Relaxed structures: amorphous Al74La26 oxynitride with 37% N

A learned potential made each cell by melting and quenching, and DFT then relaxed it at 0 K.

A cell of the glass, with its volume free (Al33La12N21O36), relaxed in r2SCAN+rVV10:
102
Lattice="10.9961 0 0 0 10.9961 0 0 0 10.9961" pbc="T T T"
Al 0.008 1.549 0.29
O 6.939 2.374 0.36
N 9.954 9.101 0.5
O 1.439 2.712 0.594
N 4.558 5.45 0.573
La 0.307 5.134 0.675
O 7.85 0.083 0.819
Al 8.435 3.353 0.784
N 7.571 5.115 0.946
Al 5.171 8.964 1.535
Al 9.207 10.384 1.622
Al 6.692 1.154 1.699
Al 6.027 5.949 1.661
O 6.615 7.729 1.662
Al 2.406 7.684 1.839
Al 1.015 10.678 1.763
O 9.931 6.547 1.863
N 10.466 0.791 1.958
N 5.445 10.786 2.013
Al 10.404 8.219 2.078
Al 2.168 2.407 2.205
N 9.547 3.705 2.21
Al 3.659 4.998 2.161
O 2.412 0.655 2.259
N 2.006 5.837 2.318
Al 8.715 5.332 2.501
N 1.093 8.956 2.464
N 3.957 8.194 2.601
N 3.661 3.197 2.78
O 6.567 2.357 3.023
N 9.039 9.034 3.003
Al 10.274 2.308 3.152
N 5.203 5.374 3.195
Al 7.633 7.904 3.236
O 0.968 2.838 3.396
Al 5.357 3.576 3.456
Al 6.134 10.439 3.692
O 7.791 0.186 3.759
N 7.96 6.267 3.886
O 6.443 8.794 4.195
Al 1.098 9.227 4.292
La 1.314 4.985 4.539
Al 9.046 10.096 4.463
La 4.711 7.224 4.559
O 10.791 10.434 4.626
La 3.456 1.311 4.661
O 9.567 2.171 4.825
O 0.598 7.629 4.878
O 5.423 0.211 5.114
O 5.424 3.237 5.197
O 10.186 4.98 5.251
La 7.348 1.779 5.374
O 2.312 10.046 5.409
Al 8.626 5.821 5.495
O 0.653 2.871 6.084
O 7.893 4.208 6.086
Al 9.869 3.467 6.18
O 8.558 10.008 6.162
Al 6.104 4.292 6.441
O 2.991 7.572 6.39
O 5.631 5.934 6.524
Al 10.916 7.668 6.458
La 0.06 0.577 6.586
O 2.575 4.666 6.798
N 3.339 1.752 6.921
N 9.198 7.087 6.891
Al 2.246 9.095 6.946
Al 2.004 3.009 7.217
O 0.466 9.188 7.229
Al 8.21 8.68 7.322
La 4.991 10.195 7.264
O 9.338 1.885 7.549
Al 2.65 6.246 7.548
O 6.431 8.365 7.488
O 0.81 6.592 7.647
O 5.778 3.367 7.891
O 9.969 4.322 7.879
Al 5.713 6.815 8.038
Al 4.593 2.084 8.22
Al 10.166 6.003 8.197
N 2.996 9.629 8.544
N 1.053 2.438 8.738
Al 10.271 2.856 8.805
N 3.986 6.701 8.84
N 5.62 0.652 8.858
O 8.643 9.358 8.905
O 6.872 6.189 9.182
La 7.892 0.604 9.55
Al 3.588 8.353 9.71
O 3.828 2.554 9.831
La 0.46 8.892 9.809
O 10.154 6.496 9.866
Al 2.16 3.112 9.971
O 2.081 4.848 10.032
La 5.968 4.247 10.135
N 9.629 2.537 10.483
Al 3.256 6.062 10.475
La 8.184 7.512 10.653
La 3.827 0.281 10.838
O 4.83 9.107 10.756
N 2.31 7.644 10.916
O 1.122 0.07 10.953

A cell of the glass, with its volume free (Al34La11N21O36), relaxed in r2SCAN+rVV10:
102
Lattice="10.9441 0 0 0 10.9441 0 0 0 10.9441" pbc="T T T"
Al 5.254 5.59 0.026
O 5.209 0.231 0.078
Al 2.282 6.486 0.069
N 10.695 1.416 0.282
N 7.516 2.052 0.371
Al 9.293 2.644 0.439
Al 7.056 0.321 0.483
La 10.227 7.553 0.687
Al 0.083 10.642 0.92
La 3.57 9.391 1.024
O 3.466 2.386 1.193
Al 3.635 4.176 1.383
O 8.257 5.431 1.374
O 2.243 7.476 1.537
O 5.325 4.722 1.645
O 7.769 8.155 1.687
O 9.862 3.358 2.032
O 7.186 10.789 2.144
O 9.988 9.721 2.206
La 1.047 2.494 2.256
N 1.406 10.751 2.268
Al 8.275 9.549 2.617
N 2.557 4.789 2.715
Al 9.253 4.837 2.705
La 6.568 6.36 2.828
O 10.341 6.233 2.861
La 5.706 1.473 3.007
Al 2.938 6.69 2.969
N 4.241 10.485 3.135
N 4.579 7.46 3.357
Al 2.617 0.16 3.601
Al 0.209 10.154 3.639
O 10.384 0.741 4.158
O 2.43 1.868 4.151
O 8.248 4.823 4.167
Al 0.108 6.847 4.296
Al 4.673 9.088 4.266
O 7.523 1.596 4.359
O 8.417 9.701 4.378
Al 2.139 4.884 4.486
N 1.921 6.769 4.59
O 10.913 8.622 4.719
Al 8.77 0.485 4.795
O 1.687 10.345 4.95
O 7.268 7.079 5.138
O 4.903 1.716 5.254
O 0.821 4.013 5.26
Al 3.427 2.601 5.437
O 6.008 9.589 5.374
O 3.485 4.357 5.492
Al 8.433 5.796 5.646
Al 1.875 8.58 5.569
Al 7.516 8.781 5.673
N 3.655 8.702 5.811
N 10.201 6.351 5.853
La 4.68 6.575 5.948
La 0.464 1.577 6.243
O 9.02 0.737 6.518
La 6.8 2.171 6.519
Al 10.332 8.109 6.521
Al 0.072 4.891 6.614
O 2.745 2.021 6.948
La 4.073 10.664 6.884
N 8.685 8.617 7.146
O 5.459 4.176 7.231
O 10.294 3.439 7.328
N 1.026 8.512 7.354
N 8.193 5.303 7.453
O 6.084 0.359 7.944
N 6.149 7.044 7.933
O 0.959 5.475 8.131
O 3.507 6.581 8.091
Al 6.475 5.233 8.157
Al 7.992 7.221 8.198
Al 8.928 3.821 8.345
Al 1.825 7.12 8.253
O 0.478 0.422 8.377
La 3.398 3.964 8.437
O 7.722 2.568 8.585
La 9.106 10.597 8.703
O 4.488 9.33 8.916
Al 4.802 7.599 9.028
Al 1.309 9.724 9.298
Al 5.79 10.383 9.396
O 1.386 3.105 9.577
O 4.822 2.455 9.66
Al 0.341 4.529 9.698
Al 1.001 1.391 9.828
O 2.131 7.917 9.84
N 6.544 4.728 9.947
Al 6.568 2.865 9.968
N 8.433 7.1 10.002
N 2.467 0.228 10.143
N 9.524 4.095 10.065
N 7.338 9.887 10.233
N 10.816 9.515 10.425
Al 8.204 5.343 10.572
Al 3.837 1.384 10.685
N 3.474 5.143 10.712
O 0.688 5.789 10.841
N 5.395 7.449 10.862
Al 7.146 8.154 10.886

A cell of the glass, with its volume free (Al33La12N21O36), relaxed in r2SCAN+rVV10:
102
Lattice="10.9993 0 0 0 10.9993 0 0 0 10.9993" pbc="T T T"
N 0.409 5.144 0.089
La 1.646 7.983 0.082
N 1.242 10.326 0.09
La 5.785 1.065 0.363
La 3.265 4.909 0.528
O 8.63 5.307 0.503
Al 8.874 3.488 0.564
O 8.272 10.607 0.623
Al 7.053 6.17 0.776
N 3.881 7.198 0.845
O 7.458 2.734 1.306
N 7.408 7.888 1.251
Al 0.615 2.378 1.523
N 4.449 2.93 1.511
O 10.482 0.938 1.595
O 10.174 3.481 1.866
Al 0.922 10.685 1.866
Al 0.33 5.104 1.98
Al 6.063 3.531 2.097
N 6.395 5.274 2.226
O 0.822 6.949 2.212
Al 9.21 10.822 2.154
O 1.679 3.862 2.26
La 5.231 8.591 2.359
O 5.434 0.064 2.524
O 1.822 1.335 2.544
Al 3.037 2.756 2.638
O 2.185 9.585 2.736
N 10.482 9.596 2.722
La 8.951 7.506 2.958
Al 0.885 8.465 3.203
O 8.201 0.477 3.515
O 10.45 5.355 3.607
Al 6.467 0.836 3.69
O 6.393 2.651 3.687
La 8.851 3.449 3.942
Al 6.307 5.87 3.927
N 6.663 7.641 4.042
La 3.141 0.232 4.289
O 3.614 2.581 4.312
Al 0.648 6.003 4.754
Al 5.208 3.154 4.938
O 1.935 4.888 4.879
N 1.175 7.835 4.898
O 7.671 5.074 4.985
N 5.077 5.035 5.051
O 5.536 0.641 5.162
N 9.231 8.352 5.224
O 4.189 9.293 5.203
Al 7.48 7.981 5.625
Al 2.801 8.283 5.63
La 9.463 10.735 5.589
O 0.745 0.074 5.689
Al 3.423 5.244 5.723
O 9.766 2.451 5.783
La 1.152 2.75 6.204
Al 10.687 7.919 6.165
O 7.116 9.622 6.246
Al 5.429 10.219 6.189
O 10.837 6.122 6.344
Al 6.508 5.076 6.374
O 6.116 3.098 6.467
O 3.418 6.868 6.491
O 2.954 0.908 6.619
O 3.152 3.977 6.931
O 6.896 6.885 6.905
O 2.351 9.115 7.169
Al 1.681 10.757 7.162
O 10.623 8.846 7.676
O 8.534 0.405 7.939
La 4.516 2.081 7.99
La 8.379 2.818 7.981
Al 0.071 5.691 8.046
Al 2.814 7.602 8.03
Al 7.311 10.089 8.022
N 5.532 10.653 7.966
O 6.989 4.819 8.09
N 0.704 3.931 8.226
Al 2.47 4.71 8.449
O 1.115 0.554 8.591
Al 7.499 6.599 8.601
N 1.692 6.424 8.723
N 9.417 6.244 8.779
Al 9.666 8.12 8.96
N 7.938 8.728 9.118
O 3.901 8.341 9.183
N 3.975 4.279 9.396
Al 5.778 4.51 9.416
Al 4.609 10.005 9.364
O 6.308 2.759 9.557
O 3.746 0.511 9.867
N 9.521 2.763 10.027
Al 0.273 3.523 9.999
La 10.139 0.355 10.078
N 6.238 6.249 10.073
Al 2.013 0.726 10.196
Al 5.002 7.651 10.49
Al 9.95 6.119 10.581
O 10.266 7.904 10.635
N 1.309 2.279 10.833
N 5.623 9.495 10.803
Al 7.447 9.119 10.925

A cell of the glass, with its volume free (Al33La12N21O36), relaxed in r2SCAN+rVV10:
102
Lattice="10.8753 0 0 0 10.8753 0 0 0 10.8753" pbc="T T T"
La 0.661 3.502 0.023
Al 9.911 0.74 0.121
O 4.667 6.313 0.1
O 2.895 4.273 0.165
N 6.144 0.567 0.304
Al 2.406 0.233 0.354
Al 4.07 8.061 0.444
Al 4.1 2.992 0.53
N 5.912 8.707 0.581
O 2.502 7.229 0.845
O 8.403 7.552 0.821
O 8.505 10.589 0.921
N 0.617 0.467 1.118
O 2.864 1.812 1.06
N 8.87 2.379 1.101
Al 5.607 5.199 1.174
Al 9.379 6.147 1.316
N 3.398 9.852 1.338
Al 7.515 1.222 1.382
Al 5.187 10.243 1.389
O 0.033 7.103 1.469
Al 7.011 7.862 1.862
N 5.195 3.501 1.957
Al 1.503 1.63 2.252
La 10.049 9.229 2.264
N 6.087 6.409 2.447
Al 1.606 7.071 2.437
O 0.769 3.181 2.595
N 8.912 5.37 2.974
O 5.809 9.936 2.988
O 7.188 1.415 3.141
O 1.426 8.731 3.147
Al 2.654 9.957 3.053
O 3.012 6.249 3.249
O 8.078 8.44 3.248
Al 5.843 2.744 3.502
La 9.317 2.974 3.498
Al 7.196 5.6 3.591
N 2.123 0.803 3.705
O 0.66 6.404 3.958
Al 6.486 0.053 4.225
La 2.013 4.51 4.264
O 6.758 4.047 4.44
Al 9.95 5.841 4.445
La 4.634 7.498 4.372
O 3.635 9.731 4.56
O 10.445 10.331 4.622
N 5.221 1.405 4.824
Al 3.535 0.616 4.953
O 6.865 6.653 5.028
Al 7.951 8.115 4.985
Al 0.925 0.706 5.139
O 10.399 4.26 5.094
N 7.453 9.895 5.55
O 4.613 5.534 5.712
N 9.408 7.152 5.662
Al 9.107 0.116 5.823
La 0.697 8.298 5.787
O 10.457 1.521 5.956
O 7.919 1.574 5.969
Al 6.238 4.916 6.152
O 2.935 7.544 6.33
N 2.385 0.759 6.398
Al 6.193 1.812 6.403
O 2.161 4.875 6.621
Al 3.494 6.014 6.965
N 5.703 3.384 7.087
Al 8.921 6.395 7.29
O 5.611 8.478 7.25
Al 6.714 9.857 7.345
O 9.652 10.17 7.281
La 9.089 3.014 7.532
N 7.334 5.436 7.628
O 5.805 0.576 7.746
La 3.565 9.543 7.683
O 10.192 5.113 7.786
La 3.497 2.703 7.87
O 1.282 9.104 7.859
Al 1.063 4.797 7.96
La 0.64 0.6 8.211
O 1.232 3.141 8.472
O 4.03 5.552 8.567
N 9.52 7.46 8.709
Al 9.227 9.241 8.736
Al 6.236 3.936 8.857
N 7.458 9.548 8.991
La 6.323 7.148 9.229
N 7.57 2.646 9.257
N 1.26 5.898 9.436
O 2.571 0.191 9.51
Al 6.141 1.473 9.543
Al 10.232 5.982 9.45
O 10.207 1.863 9.64
O 3.587 8.244 9.602
N 4.832 2.749 9.718
La 1.147 8.311 10.028
O 10.256 10.041 9.961
Al 3.087 5.805 10.17
O 6.721 4.779 10.614
Al 8.22 3.634 10.737
Al 7.158 9.887 10.713
N 9.578 4.939 10.777

A cell of the glass, with its volume free (Al34La12N22O36), relaxed in r2SCAN+rVV10:
104
Lattice="10.9849 0 0 0 10.9849 0 0 0 10.9849" pbc="T T T"
Al 1.373 5.129 0.037
O 4.321 2.973 0.132
La 8.065 4.157 0.137
La 4.503 9.963 0.152
N 10.132 8.808 0.292
O 5.957 5.291 0.422
O 4.537 7.777 0.484
Al 9.986 7.018 0.668
La 6.806 7.732 0.826
Al 8.205 0.748 0.897
Al 3.25 1.819 0.886
O 2.15 9.686 0.9
O 6.911 1.992 1.06
O 9.948 3.316 1.488
Al 3.276 7.045 1.482
N 7.819 10.073 1.51
O 4.326 0.732 1.658
O 1.382 4.681 1.714
O 9.816 0.759 1.805
Al 9.711 9.794 1.788
O 1.846 1.881 2.002
Al 5.721 5.086 2.165
Al 10.781 4.622 2.442
O 7.368 5.623 2.405
O 4.339 6.072 2.535
N 10.153 6.414 2.474
Al 1.776 9.48 2.624
Al 6.408 2.284 2.847
O 5.249 3.571 2.827
N 2.147 7.66 2.838
N 5.299 9.277 2.884
Al 9.849 2.152 3.093
N 10.894 9.389 3.174
Al 6.927 10.169 3.176
Al 4.454 10.905 3.221
Al 8.532 6.438 3.4
Al 0.387 7.543 3.507
La 2.902 4.286 3.62
Al 1.668 1.245 3.732
O 7.943 8.03 3.71
N 5.901 0.834 3.831
N 8.077 2.566 3.786
N 2.7 10.659 3.922
N 10.678 3.786 4.014
N 10.867 1.124 4.389
La 4.384 7.731 4.37
Al 10.058 10.442 4.559
N 8.109 10.586 4.621
Al 8.984 3.869 4.812
Al 7.297 1.269 4.987
N 2.241 2.478 4.989
O 8.417 5.548 4.951
O 5.483 5.668 5.182
O 0.394 7.229 5.307
Al 8.107 8.837 5.313
Al 0.285 2.693 5.493
N 2.815 5.623 5.504
O 9.786 9.119 5.766
Al 2.72 10.56 5.833
Al 7.013 6.092 5.918
O 3.848 9.23 6.249
O 9.619 3.23 6.305
Al 1.413 6.231 6.377
N 7.024 7.899 6.425
O 1.06 10.195 6.426
Al 4.286 5.442 6.515
Al 0.201 8.555 6.649
N 6.682 1.902 6.672
Al 2.84 2.431 6.717
N 3.368 0.738 7.228
O 4.251 3.738 7.273
N 0.937 2.301 7.382
O 1.737 7.732 7.413
La 5.618 10.863 7.447
Al 0.312 0.489 7.481
O 0.49 5.266 7.52
O 9.587 0.207 7.584
Al 6.119 3.499 7.583
N 6.959 5.285 7.577
Al 3.413 8.228 7.666
N 4.468 6.767 7.865
Al 6.268 7.319 8.042
La 8.625 2.181 8.115
O 10.327 8.173 8.222
Al 0.532 3.774 8.438
La 9.313 6.049 8.38
Al 2.636 0.206 8.864
O 3.313 9.499 8.963
O 0.872 10.872 9.061
O 9.908 3.831 9.291
La 8.802 9.654 9.322
N 6.559 3.244 9.381
N 6.787 8.43 9.419
O 5.666 0.525 9.693
La 4.458 5.018 9.79
O 1.546 3.788 9.912
La 1.204 8.447 10.061
O 8.967 1.013 10.318
O 2.707 1.027 10.399
Al 5.755 2.095 10.505
O 0.137 6.255 10.543
O 8.577 6.371 10.774
La 0.293 1.654 10.974
O 2.706 6.234 10.964

A cell of the glass, with its volume free (Al33La12N21O36), relaxed in r2SCAN+rVV10:
102
Lattice="10.9532 0 0 0 10.9532 0 0 0 10.9532" pbc="T T T"
O 6.963 6.036 0.064
La 4.01 5.933 0.319
O 9.576 0.351 0.424
N 5.305 7.937 0.86
Al 1.347 8.569 0.974
Al 0.829 2.802 1.124
N 2.396 3.848 1.107
N 6.296 1.638 1.246
La 7.031 3.952 1.207
O 7.979 8.798 1.198
Al 1.142 5.26 1.332
O 9.829 6.853 1.304
Al 6.96 7.332 1.26
N 2.853 9.65 1.32
N 1.846 6.901 1.635
Al 10.345 0.263 1.977
Al 9.473 8.478 2.028
Al 4.417 8.949 2.047
N 0.096 9.484 2.038
O 10.891 4.112 2.129
O 0.774 1.421 2.178
O 5.106 4.625 2.26
Al 3.542 3.835 2.656
O 7.286 6.323 2.683
Al 5.546 1.259 2.903
O 5.047 10.433 2.933
La 2.53 0.063 3.338
O 9.294 0.775 3.251
N 3.856 2.137 3.439
Al 2.503 6.998 3.409
La 9.486 5.854 3.49
O 4.118 7.909 3.482
N 2.929 5.214 3.774
N 9.464 8.244 3.854
Al 0.216 8.997 3.911
La 0.172 2.802 4.267
La 5.51 5.964 4.317
O 6.474 1.439 4.436
O 8.149 4.138 4.542
N 1.402 7.808 4.642
N 0.452 10.676 4.777
Al 9.623 0.28 4.875
Al 3.991 2.684 5.206
O 0.28 4.985 5.161
La 5.662 9.661 5.189
Al 7.016 2.925 5.261
O 5.4 3.778 5.305
Al 2.127 5.044 5.403
Al 8.76 8.35 5.546
O 2.233 3.235 5.626
O 9.634 1.872 5.695
N 7.063 7.719 5.673
O 3.211 10.699 5.789
O 8.674 10.155 5.896
Al 1.467 10.741 6.341
Al 0.761 7.851 6.366
O 3.531 5.463 6.53
La 9.158 5.103 6.797
N 9.931 7.551 6.762
O 4.695 7.953 6.785
O 3.968 2.191 6.966
O 7.274 3.088 7.019
O 6.437 10.533 7.271
N 1.015 1.25 7.396
Al 10.262 2.052 7.363
Al 2.191 2.656 7.387
Al 6.358 7.541 7.374
O 1.059 9.359 7.382
Al 3.473 6.914 7.532
O 1.723 7.042 7.597
Al 8.184 10.652 7.559
N 10.476 3.773 7.901
O 6.765 5.844 7.884
La 5.09 4.05 8.006
La 4.366 0.162 8.085
N 8.981 1.166 8.366
Al 9.838 8.097 8.527
Al 7.745 2.478 8.622
N 2.393 3.761 8.825
O 8.97 9.576 8.76
Al 1.899 8.382 8.929
O 6.56 8.149 9.016
O 6.279 1.632 9.275
Al 0.613 3.913 9.34
O 9.183 6.588 9.334
N 3.63 7.461 9.323
O 2.401 10.052 9.447
La 0.082 0.113 9.538
Al 7.602 5.742 9.459
O 7.831 3.973 9.594
N 0.359 8.232 10.032
Al 5.135 8.367 9.992
O 5.008 10.119 10.199
O 0.396 2.48 10.444
Al 3.094 3.141 10.4
N 4.895 3.843 10.429
N 3.555 1.397 10.499
O 0.426 5.236 10.593
Al 10.437 6.704 10.615
Al 5.27 2.021 10.718
Al 3.376 10.607 10.826
La 7.455 10.696 10.809
